Relaxed point defects in Al3P2As (Cmc21)

Each is one defect in a periodic cell, named by the atoms that it adds and removes. Nearby atoms may have rearranged, and its site needn't be the most stable one. Unless it was free, the lattice is the bulk crystal's, which may come from another functional.

Mg in place of one Al atom (Al35As12MgP24, charge +1), loosely relaxed in r2SCAN+rVV10:
72
Lattice="-11.7127 0 0 -5.8564 -10.146 0 0 0 12.8345" pbc="T T T"
Al -7.588 -7.836 0.044
Al -13.716 -4.379 0.031
Al -8.009 -1.083 0.042
Al -11.365 -7.796 0.07
Al -9.678 -4.609 0.057
Al -3.824 -1.066 0.055
Mg -15.553 -7.316 0.309
As -11.718 -7.962 2.43
P -7.775 -7.916 2.403
P -9.751 -4.56 2.419
P -13.688 -4.522 2.401
As -5.862 -4.505 2.385
As -11.701 -1.167 2.408
P -7.858 -1.128 2.409
P -3.887 -1.138 2.417
P -15.624 -7.864 2.648
Al -9.679 -9.077 3.244
Al -5.85 -9.002 3.231
Al -7.83 -5.685 3.23
Al -11.73 -5.607 3.174
Al -9.717 -2.327 3.236
Al -1.99 -2.304 3.232
Al -5.876 -2.19 3.159
Al -13.742 -9.081 3.284
Al -3.876 -5.625 3.307
P -13.67 -9.049 5.644
P -9.733 -9.022 5.63
As -11.718 -5.669 5.625
P -7.8 -5.673 5.605
P -9.738 -2.312 5.604
P -1.958 -2.27 5.602
As -5.856 -2.218 5.601
As -5.857 -9.045 5.655
P -3.895 -5.586 5.653
Al -11.719 -7.99 6.422
Al -15.574 -7.837 6.371
Al -13.693 -4.472 6.44
Al -9.706 -4.531 6.422
Al -5.877 -4.533 6.364
Al -11.697 -1.231 6.357
Al -7.873 -1.126 6.43
Al -3.846 -1.105 6.433
Al -7.838 -7.879 6.456
P -15.653 -7.794 8.731
P -7.82 -7.898 8.84
P -9.761 -4.571 8.804
P -13.664 -4.493 8.806
As -5.908 -4.474 8.8
As -11.706 -1.194 8.797
P -7.88 -1.149 8.795
P -3.893 -1.133 8.816
As -11.776 -7.983 8.906
Al -5.815 -8.998 9.455
Al -11.733 -5.624 9.544
Al -13.891 -9.083 9.59
Al -9.702 -9.07 9.637
Al -7.846 -5.673 9.642
Al -3.887 -5.582 9.582
Al -9.727 -2.356 9.628
Al -1.997 -2.284 9.643
Al -5.889 -2.154 9.564
As -5.433 -9.169 11.9
P -14.441 -9.129 11.913
P -3.935 -5.257 11.901
P -9.533 -9.011 12.021
As -11.757 -5.62 12.003
P -7.731 -5.645 12.023
P -9.734 -2.44 12.01
P -1.917 -2.173 12.023
As -5.915 -2.003 12.014
Al -5.886 -4.345 12.769
Al -11.611 -1.279 12.812

Mg in place of one Al atom (Al71As24MgP48, charge -1), relaxed in r2SCAN+rVV10:
144
Lattice="11.7127 6.764 6.4173 -11.7127 6.764 6.4173 0 -13.5279 6.4173" pbc="T T T"
As 0.001 -1.137 2.404
P -1.963 2.263 2.409
P 1.969 2.266 2.521
Al -0.002 -5.579 3.164
Al -1.993 -2.277 3.235
Al 2.001 -2.274 3.235
Al -3.848 1.103 3.237
Al 0.011 1.192 3.186
Al 3.846 1.107 3.263
As -0.017 -5.594 5.615
P -1.974 -2.259 5.617
P 1.967 -2.257 5.62
P -3.887 1.107 5.619
As -0.015 1.134 5.639
P 3.9 1.109 5.643
As -5.842 4.495 5.616
P -1.96 4.493 5.619
P 1.967 4.513 5.644
As 5.848 4.521 5.616
Al 0.009 -7.926 6.359
Al -2.009 -4.471 6.447
Al 2.001 -4.479 6.44
Al -0.005 -1.189 6.38
Al -3.857 -1.103 6.449
Al -5.849 2.183 6.371
Al 5.861 2.195 6.381
Al 1.999 2.28 6.439
Al -0.001 5.584 6.381
Al -7.834 5.66 6.435
Al -3.852 5.659 6.44
Al 7.854 5.661 6.439
Al 3.859 -1.103 6.457
Al -2.006 2.278 6.457
Al 3.855 5.668 6.457
P -3.888 -7.881 8.83
As 0.007 -7.907 8.821
P 3.885 -7.881 8.825
As -5.847 -4.518 8.809
P -1.964 -4.496 8.826
P 1.969 -4.502 8.823
As 5.857 -4.523 8.823
P -7.814 -1.111 8.814
P -3.886 -1.116 8.827
As 0.001 -1.148 8.832
P 3.891 -1.121 8.835
P 7.826 -1.116 8.826
As -5.852 2.241 8.822
As 5.863 2.241 8.831
P -9.744 2.265 8.83
P -1.972 2.268 8.835
P 1.969 2.265 8.824
P 9.744 2.267 8.824
P -3.89 5.649 8.823
As -0.002 5.626 8.832
P 7.829 5.649 8.822
P -7.822 5.652 8.826
P 3.893 5.651 8.835
As -5.858 9 8.82
P -1.966 9.029 8.826
P 1.97 9.03 8.826
As 5.859 9 8.822
Al -5.858 -8.964 9.583
Al 5.851 -8.964 9.575
Al 0.001 -5.586 9.577
Al -5.857 -2.197 9.586
Al 5.861 -2.2 9.584
Al 0.001 1.186 9.58
Al -5.862 4.572 9.577
Al 5.864 4.572 9.579
Al 0 7.955 9.584
Al 2.002 -9.056 9.681
Al -1.994 -9.047 9.651
Al -7.837 -5.674 9.658
Al -3.854 -5.66 9.657
Al 3.856 -5.67 9.653
Al 7.859 -5.66 9.659
Al -9.711 -2.259 9.658
Al -2.003 -2.284 9.66
Al 2.002 -2.289 9.656
Al 9.715 -2.282 9.66
Al -7.854 1.101 9.658
Al -3.859 1.1 9.661
Al 3.855 1.102 9.655
Al 7.863 1.1 9.66
Al -2.007 4.487 9.656
Al 2.001 4.482 9.657
Al -3.862 7.869 9.653
Al 3.858 7.87 9.659
P -7.726 -5.709 11.992
P -3.859 -5.649 12.035
As 0.007 -5.619 12.032
P 3.881 -5.646 12.035
P 7.796 -5.646 12.036
P -1.97 -2.265 12.037
P 1.967 -2.267 12.032
P 9.748 -2.267 12.04
As -5.862 -2.244 12.038
As 5.857 -2.239 12.033
P -9.75 -2.148 11.992
P -7.808 1.143 12.035
P -3.889 1.115 12.038
As 0.004 1.145 12.031
P 3.884 1.118 12.033
P 7.824 1.114 12.037
As -5.852 4.531 12.032
P -1.97 4.498 12.031
P 1.966 4.493 12.035
As 5.856 4.525 12.027
P -3.891 7.873 12.036
As 0 7.908 12.033
P 3.887 7.881 12.036
P -1.982 11.24 12.034
P 1.966 11.265 12.04
Al -5.843 -4.591 12.775
Al 5.843 -4.568 12.788
Al -0.001 -1.186 12.785
Al -5.849 2.211 12.789
Al 5.857 2.196 12.783
Al -0.002 5.58 12.783
Al -0.022 12.347 12.775
Mg -9.698 -4.474 12.866
Al -1.987 -4.484 12.864
Al 2.001 -4.482 12.865
Al 9.705 -4.504 12.852
Al -7.871 -1.079 12.852
Al -3.864 -1.106 12.866
Al 3.856 -1.103 12.859
Al 7.864 -1.106 12.867
Al -2.001 2.28 12.862
Al 2.001 2.28 12.888
Al -3.854 5.662 12.865
Al 3.855 5.664 12.86
Al -2.008 9.036 12.863
Al 2.001 9.052 12.866
P -3.888 -1.116 15.247
As 0.004 -1.148 15.228
P 3.89 -1.126 15.23
P -1.971 2.27 15.234
As -0.006 5.625 15.226
P 1.97 2.266 15.262
Al -0.014 1.177 16.009
Al -1.997 -2.281 16.074
Al 2.002 -2.278 16.078
As -0.075 1.099 18.422

Mg in place of one Al atom (Al71As24MgP48, atomic moments summing to 0.6 μB), relaxed in r2SCAN+rVV10:
144
Lattice="11.7127 6.764 6.4173 -11.7127 6.764 6.4173 0 -13.5279 6.4173" pbc="T T T"
As 0.003 -1.135 2.398
P -1.959 2.26 2.403
P 1.974 2.268 2.512
Al 0.002 -5.578 3.161
Al -1.989 -2.275 3.233
Al 2.004 -2.273 3.234
Al -3.843 1.103 3.234
Al 0.019 1.194 3.184
Al 3.855 1.112 3.264
As -0.017 -5.603 5.611
P -1.974 -2.265 5.614
P 1.964 -2.262 5.617
P -3.891 1.11 5.614
As -0.017 1.132 5.634
P 3.899 1.106 5.639
As -5.851 4.5 5.611
P -1.965 4.491 5.616
P 1.965 4.511 5.64
As 5.841 4.516 5.612
Al -0.002 -7.942 6.364
Al -2.016 -4.479 6.448
Al 1.997 -4.485 6.442
Al -0.009 -1.192 6.381
Al -3.863 -1.107 6.446
Al -5.859 2.18 6.372
Al 5.857 2.192 6.38
Al 1.996 2.277 6.437
Al -0.005 5.581 6.38
Al -7.853 5.658 6.442
Al -3.858 5.657 6.442
Al 7.846 5.655 6.435
Al 3.855 -1.107 6.456
Al -2.01 2.275 6.457
Al 3.851 5.666 6.456
P -3.884 -7.882 8.827
As 0.012 -7.908 8.821
P 3.891 -7.879 8.825
As -5.839 -4.516 8.802
P -1.961 -4.498 8.823
P 1.973 -4.501 8.821
As 5.86 -4.522 8.82
P -7.807 -1.109 8.807
P -3.881 -1.114 8.823
As 0.004 -1.148 8.828
P 3.893 -1.12 8.831
P 7.828 -1.117 8.823
As -5.851 2.243 8.819
As 5.867 2.241 8.828
P -9.742 2.267 8.827
P -1.97 2.268 8.832
P 1.97 2.265 8.819
P 9.745 2.266 8.821
As 0 5.625 8.828
P 7.832 5.649 8.816
P -7.819 5.654 8.827
P -3.886 5.651 8.821
P 3.895 5.653 8.832
As -5.852 9.003 8.821
P -1.964 9.028 8.824
P 1.971 9.03 8.823
As 5.861 9 8.818
Al -5.853 -8.961 9.579
Al -1.989 -9.048 9.65
Al 5.861 -8.96 9.575
Al -7.827 -5.67 9.649
Al 0.008 -5.583 9.578
Al -9.7 -2.255 9.65
Al -5.849 -2.194 9.58
Al 5.863 -2.197 9.582
Al 0.004 1.186 9.577
Al -5.855 4.575 9.578
Al 5.867 4.573 9.575
Al 0.003 7.955 9.582
Al 2.013 -9.054 9.682
Al -3.848 -5.661 9.656
Al 3.862 -5.666 9.656
Al 7.862 -5.66 9.658
Al -1.998 -2.282 9.659
Al 2.006 -2.287 9.655
Al 9.719 -2.282 9.658
Al -7.849 1.104 9.655
Al -3.855 1.102 9.66
Al 3.859 1.104 9.652
Al 7.866 1.099 9.658
Al -2.003 4.488 9.656
Al 2.006 4.482 9.653
Al -3.855 7.869 9.655
Al 3.861 7.872 9.658
P -7.718 -5.711 11.984
P -3.859 -5.65 12.033
P 7.795 -5.653 12.032
As 0.005 -5.621 12.029
P 3.88 -5.647 12.035
P -1.971 -2.268 12.034
P 1.961 -2.269 12.028
P 9.743 -2.274 12.035
As -5.863 -2.244 12.031
As 5.85 -2.243 12.03
P -9.746 -2.143 11.983
P -7.809 1.142 12.031
P -3.892 1.114 12.035
As 0.001 1.143 12.025
P 3.881 1.117 12.029
P 7.82 1.107 12.033
As -5.854 4.53 12.029
P -1.973 4.494 12.029
P 1.965 4.491 12.03
As 5.853 4.524 12.02
P -3.893 7.872 12.035
As -0.006 7.904 12.03
P 3.88 7.881 12.033
P -1.987 11.239 12.03
P 1.96 11.264 12.035
Al -5.842 -4.589 12.78
Al 5.842 -4.572 12.786
Al -0.006 -1.187 12.785
Al -5.851 2.208 12.789
Al 5.852 2.195 12.778
Al -0.007 5.574 12.778
Al -0.032 12.344 12.773
Mg -9.704 -4.48 12.862
Al -1.989 -4.485 12.866
Al 1.997 -4.485 12.863
Al 9.699 -4.512 12.85
Al -7.87 -1.08 12.857
Al -3.864 -1.107 12.864
Al 3.848 -1.105 12.854
Al 7.855 -1.114 12.865
Al -2.004 2.276 12.861
Al 1.995 2.277 12.884
Al -3.858 5.66 12.863
Al 3.851 5.661 12.855
Al -2.012 9.035 12.861
Al 1.991 9.048 12.865
P -3.882 -1.114 15.242
As 0.005 -1.147 15.228
P 3.892 -1.125 15.224
P -1.969 2.268 15.232
As -0.004 5.624 15.221
P 1.973 2.266 15.259
Al -0.009 1.179 16.012
Al -1.994 -2.281 16.072
Al 2.006 -2.277 16.075
As -0.072 1.1 18.422
